Relaxed surfaces of MoPt2Si3 (Pmc21)

Miller indices refer to the conventional cell with roughly a = 3.5 Å, b = 9.2 Å, c = 5.5 Å. A slab's termination, or an adsorbate's site, needn't be the most stable one. Unless it was free, the lattice is the bulk crystal's, which may come from another functional.

A (010) slab (2 Mo, 4 Pt and 6 Si atoms), relaxed in r2SCAN:
12
Lattice="3.4863 0 0 0 5.5009 0 0 0 24.3285" pbc="T T F"
Pt 1.743 5.475 7.554
Si 0 4.607 8.753
Si 1.743 1.103 9.598
Pt 0 2.73 10.151
Mo 0 5.491 11.179
Si 1.743 3.695 11.575
Si 1.743 0.944 12.754
Mo 0 2.74 13.15
Pt 0 5.48 14.178
Si 1.743 3.854 14.731
Si 0 1.856 15.576
Pt 1.743 2.725 16.775

A (010) slab with CO added as an adsorbate (1 C, 4 Mo, 1 O, 8 Pt and 12 Si atoms), relaxed in r2SCAN with the first 12 atoms held:
26
Lattice="3.4863 5.5009 0 -3.4863 5.5009 0 0 0 24.3285" pbc="T T F"
Pt -1.743 5.475 6.304
Pt 1.743 5.475 6.304
Si 0 4.607 7.503
Si 0 10.108 7.503
Si -1.743 6.604 8.348
Si 1.743 6.604 8.348
Pt 0 2.73 8.901
Pt 0 8.231 8.901
Mo 0 5.491 9.929
Mo 0 10.992 9.929
Si -1.743 3.695 10.325
Si 1.743 3.695 10.325
Si 1.743 6.44 11.485
Si -1.743 6.39 11.57
Mo -0.004 2.715 11.88
Mo 0.004 8.216 11.88
Pt 0.058 5.451 12.938
Pt 3.429 5.451 12.939
Si -1.743 3.842 13.456
Si 1.743 3.692 13.592
Si -0.01 1.878 14.306
Si 0.01 7.378 14.305
Pt 1.743 8.233 15.513
Pt -1.743 7.998 15.725
C -1.741 7.096 17.444
O -1.739 6.504 18.421

A (010) slab with CO added as an adsorbate (1 C, 4 Mo, 1 O, 8 Pt and 12 Si atoms), relaxed in r2SCAN with the first 12 atoms held:
26
Lattice="3.4863 5.5009 0 -3.4863 5.5009 0 0 0 24.3285" pbc="T T F"
Pt -1.743 5.475 6.304
Pt 1.743 5.475 6.304
Si 0 4.607 7.503
Si 0 10.108 7.503
Si -1.743 6.604 8.348
Si 1.743 6.604 8.348
Pt 0 2.73 8.901
Pt 0 8.231 8.901
Mo 0 5.491 9.929
Mo 0 10.992 9.929
Si -1.743 3.695 10.325
Si 1.743 3.695 10.325
Si 1.743 6.438 11.529
Si -1.743 6.451 11.498
Mo 0.003 2.745 11.887
Mo -0.003 8.245 11.888
Pt -3.468 5.479 12.916
Pt -0.018 5.483 12.919
Si -1.743 3.808 13.494
Si 1.741 3.836 13.482
Si 0.091 1.865 14.34
Si -0.098 7.371 14.345
Pt 1.742 8.144 15.499
Pt 1.734 2.897 15.682
C 1.739 4.368 16.956
O 1.743 5.363 17.523
